Relaxed surfaces of MoSSe (P63mc)

Miller indices refer to the conventional cell with roughly a = 3.2 Å, c = 12.8 Å. A slab's termination, or an adsorbate's site, needn't be the most stable one. Unless it was free, the lattice is the bulk crystal's, which may come from another functional.

A (0001) slab (2 Mo, 2 S and 2 Se atoms), relaxed in r2SCAN+rVV10 with the first 2 atoms held:
6
Lattice="3.238 0 0 -1.619 2.8041 0 0 0 24.161" pbc="T T F"
Se 0 1.869 10.504
S 1.619 0.935 13.657
S 0 1.869 7.291
Mo 1.619 0.935 8.813
Mo 0 1.869 15.181
Se 1.619 0.935 16.87

A (11-20) slab (16 Mo, 16 S and 16 Se atoms), relaxed in r2SCAN+rVV10:
48
Lattice="5.6083 0 0 0 12.7331 0 0 0 27.5318" pbc="T T F"
S 4.165 2.887 6.568
Se 2.708 9.448 7.726
Mo 2.268 3.035 7.755
Se 0.96 4.858 8.695
Se 4.79 11.201 8.706
Mo 4.436 3.132 8.937
S 4.815 7.963 8.944
S 0.936 1.585 8.96
Mo 0.888 9.501 9.134
Se 3.753 4.968 10.398
Mo 3.69 9.586 10.453
Se 1.874 11.325 10.542
S 3.73 1.641 10.566
Mo 1.892 3.234 10.576
S 1.895 8.013 10.696
Mo 4.704 3.278 12.107
Se 0.96 4.973 12.125
S 4.648 8.146 12.143
Se 4.638 11.302 12.072
S 0.95 1.748 12.192
Mo 0.935 9.644 12.196
S 3.759 1.765 13.715
Se 3.769 4.988 13.72
Mo 1.897 3.292 13.767
S 1.849 8.132 13.816
Mo 3.711 9.659 13.765
Se 1.839 11.355 13.812
Mo 4.673 3.277 15.336
S 4.659 8.115 15.34
S 0.96 1.779 15.388
Mo 0.904 9.645 15.425
Se 4.648 11.339 15.407
Se 0.97 4.935 15.46
S 3.713 1.646 16.836
Se 3.735 4.958 16.989
S 1.878 8.007 16.966
Mo 3.717 9.6 16.956
Mo 1.918 3.22 17.078
Se 1.856 11.335 17.133
Mo 4.72 3.134 18.398
S 0.794 1.597 18.588
S 4.672 7.952 18.572
Mo 1.173 9.498 18.595
Se 0.818 4.834 18.825
Se 4.648 11.224 18.836
Se 2.901 3.081 19.806
Mo 3.34 9.401 19.777
S 1.443 9.253 20.964

A (10-15) slab (12 Mo, 12 S and 12 Se atoms), relaxed in r2SCAN+rVV10 with the first 12 atoms held:
36
Lattice="3.238 0 0 1.619 18.9397 0 0 0 24.8147" pbc="T T F"
S 1.619 14.523 11.06
Mo 1.619 7.114 11.244
S 1.619 4.707 11.375
Mo 3.238 16.237 11.558
Se 3.238 18.76 11.555
Se 3.238 8.944 11.869
S 3.238 12.447 12.946
Mo 3.238 5.038 13.129
S 3.238 2.631 13.26
Mo 1.619 14.162 13.443
Se 1.619 16.684 13.44
Se 1.619 6.868 13.754
Se 1.619 2.925 6.126
Se 3.238 12.706 6.811
S 1.619 18.565 7.23
S 1.619 8.752 7.566
Mo 1.619 11.057 7.573
Mo 1.619 1.292 7.75
S 3.238 16.572 9.188
Mo 3.238 9.155 9.345
Se 3.238 1.944 9.543
S 3.238 6.758 9.496
Mo 1.619 18.288 9.675
Se 1.619 11.098 9.94
S 1.619 10.339 14.661
S 1.619 0.475 14.969
Mo 1.619 2.94 15.001
Mo 3.238 12.062 15.32
Se 3.238 14.58 15.347
Se 3.238 4.753 15.661
Mo 3.238 0.753 16.702
Mo 1.619 9.938 16.872
S 3.238 8.315 17.206
Se 1.619 12.349 17.283
Se 1.619 2.472 17.567
S 1.619 17.953 17.894

A (10-13) slab (20 Mo, 20 S and 20 Se atoms), relaxed in r2SCAN+rVV10 with the first 22 atoms held:
60
Lattice="6.4759 0 0 1.619 15.2611 0 0 0 26.2782" pbc="T T F"
Mo 1.619 5.393 11.248
Mo 4.857 5.393 11.248
Se 3.238 7.321 11.402
Se 6.476 7.321 11.402
S 3.238 10.982 11.579
S 6.476 10.982 11.579
Mo 1.619 12.766 11.638
Mo 4.857 12.766 11.638
S 1.619 3.094 11.969
S 4.857 3.094 11.969
Se 3.238 13.664 13.351
Se 6.476 13.664 13.351
Mo 3.238 3.848 13.588
Mo 6.476 3.848 13.588
Se 1.619 5.776 13.741
Se 4.857 5.776 13.741
S 1.619 9.436 13.919
S 4.857 9.436 13.919
Mo 3.238 11.221 13.978
Mo 6.476 11.221 13.978
S 3.238 1.548 14.309
S 6.476 1.548 14.309
S 1.621 6.121 7.407
Se 1.619 15.17 7.471
Se 4.856 7.998 7.568
Se 3.238 0.02 7.791
Mo 3.201 6.886 8.949
Mo 6.513 6.89 8.949
Se 1.618 8.829 9.061
S 1.619 12.348 9.244
S 4.857 12.537 9.23
Mo 3.046 14.238 9.238
Mo 6.668 14.238 9.238
S 3.248 4.619 9.633
S 6.466 4.621 9.631
Se 4.857 15.18 10.827
Se 1.619 15.258 10.983
Se 1.62 12.082 15.716
Se 4.856 12.083 15.723
Mo 4.856 2.235 15.941
Mo 1.619 2.277 15.927
Se 3.266 4.184 16.107
Se 6.447 4.184 16.107
S 3.264 7.822 16.118
S 6.449 7.823 16.117
Mo 1.619 9.623 16.294
Mo 4.856 9.638 16.326
S 3.237 15.19 16.36
S 6.476 15.155 16.684
Mo 0.225 0.614 18.112
Mo 3.012 0.613 18.113
Se 3.198 10.445 18.136
Se 6.515 10.445 18.135
Se 1.619 2.628 18.437
Mo 3.158 8.027 18.381
Mo 6.553 8.027 18.38
Se 4.857 2.325 18.538
S 1.617 6.409 18.879
S 3.236 14.72 19.592
S 4.856 7.89 19.936

A (10-13) slab (20 Mo, 20 S and 20 Se atoms), relaxed in r2SCAN+rVV10 with the first 22 atoms held:
60
Lattice="6.4759 0 0 1.619 15.2611 0 0 0 26.2782" pbc="T T F"
Mo 1.619 5.393 11.248
Mo 4.857 5.393 11.248
Se 3.238 7.321 11.402
Se 6.476 7.321 11.402
S 3.238 10.982 11.579
S 6.476 10.982 11.579
Mo 1.619 12.766 11.638
Mo 4.857 12.766 11.638
S 1.619 3.094 11.969
S 4.857 3.094 11.969
Se 3.238 13.664 13.351
Se 6.476 13.664 13.351
Mo 3.238 3.848 13.588
Mo 6.476 3.848 13.588
Se 1.619 5.776 13.741
Se 4.857 5.776 13.741
S 1.619 9.436 13.919
S 4.857 9.436 13.919
Mo 3.238 11.221 13.978
Mo 6.476 11.221 13.978
S 3.238 1.548 14.309
S 6.476 1.548 14.309
S 1.62 6.126 7.399
Se 6.476 0.01 7.532
Se 4.856 8.049 7.611
Se 4.857 15.192 7.737
Mo 3.192 6.893 8.944
Mo 6.521 6.897 8.944
Se 1.618 8.839 9.057
S 1.619 12.353 9.244
S 4.857 12.536 9.233
Mo 3.048 14.238 9.237
Mo 6.665 14.238 9.237
S 3.248 4.624 9.632
S 6.467 4.626 9.63
Se 4.857 15.185 10.826
Se 1.618 15.255 10.986
Se 1.62 12.082 15.716
Se 4.856 12.082 15.723
Mo 4.857 2.235 15.94
Mo 1.619 2.274 15.932
Se 3.266 4.183 16.106
Se 6.448 4.183 16.106
S 3.264 7.82 16.115
S 6.449 7.821 16.115
Mo 1.619 9.622 16.294
Mo 4.856 9.636 16.326
S 3.238 15.186 16.362
S 6.476 15.155 16.686
Mo 0.226 0.617 18.113
Mo 3.012 0.617 18.113
Se 3.198 10.443 18.136
Se 6.515 10.442 18.135
Se 1.619 2.633 18.438
Mo 3.158 8.024 18.378
Mo 6.555 8.023 18.378
Se 4.857 2.329 18.54
S 1.618 6.409 18.892
S 3.238 14.732 19.598
S 4.856 7.88 19.932
